Relaxed point defects in ThFeAsN (P4/nmm)

Each is one defect in a periodic cell, named by the atoms that it adds and removes. Nearby atoms may have rearranged, and its site needn't be the most stable one. Unless it was free, the lattice is the bulk crystal's, which may come from another functional.

One interstitial Ga atom (As16Fe16GaN16Th16, net moment 1 μB), relaxed in r2SCAN with the lattice free:
65
Lattice="0.0144 -4.1113 -8.951 8.1784 8.1909 0.0063 12.1573 4.2085 17.8344" pbc="T T T"
As 7.158 3.049 -7.518
As 2.958 -0.76 -7.121
Th 5.101 1.043 -5.625
Th 9.16 5.13 -5.627
N 7.138 1.037 -4.465
N 9.17 3.09 -4.479
N 7.154 5.114 -4.447
Th 3.06 -1.049 -3.369
Th 7.153 3.07 -3.305
As 5.229 0.973 -1.379
As 9.167 5.128 -1.382
Fe 3.176 0.062 -0.602
Ga 2.959 2.304 -0.246
Fe 5.195 -1.145 -0.014
Fe 9.159 3.096 -0.008
Fe 5.15 3.177 -0.025
Fe 7.154 5.119 0.028
Fe 11.224 5.153 -0.031
Fe 7.169 1.002 0.054
Fe 9.184 7.111 0.09
As 7.144 -1.035 1.415
As 7.141 3.07 1.397
As 11.184 3.131 1.383
As 11.272 7.074 1.462
Th 5.071 1.051 3.279
Th 9.134 1.09 3.303
Th 9.147 5.158 3.314
Th 13.208 5.184 3.296
N 5.09 3.089 4.448
N 15.26 5.197 4.431
N 11.205 9.222 4.433
N 7.095 1.065 4.452
N 11.152 1.108 4.486
N 9.14 3.123 4.471
N 13.199 3.164 4.475
N 11.178 5.173 4.474
N 13.234 7.216 4.46
N 17.302 7.239 4.46
Th 7.112 3.098 5.619
Th 11.168 3.142 5.638
Th 11.197 7.209 5.619
Th 15.268 7.224 5.613
As 9.136 1.097 7.542
As 9.134 5.183 7.543
As 13.166 5.262 7.539
As 13.264 9.197 7.525
Fe 9.099 3.147 8.91
Fe 15.282 5.123 8.901
Fe 17.286 7.255 8.923
Fe 15.298 9.237 8.937
Fe 11.126 1.137 8.986
Fe 12.976 3.373 9.019
Fe 11.126 5.224 8.961
Fe 13.209 7.233 8.963
As 15.25 7.213 10.299
As 11.038 3.179 10.387
Th 17.28 9.327 12.223
Th 13.16 5.248 12.261
N 13.148 3.177 13.394
N 15.226 5.254 13.409
N 17.28 7.285 13.369
Th 15.253 7.283 14.516
Th 11.135 3.162 14.56
As 17.295 9.376 16.441
As 13.131 5.248 16.527
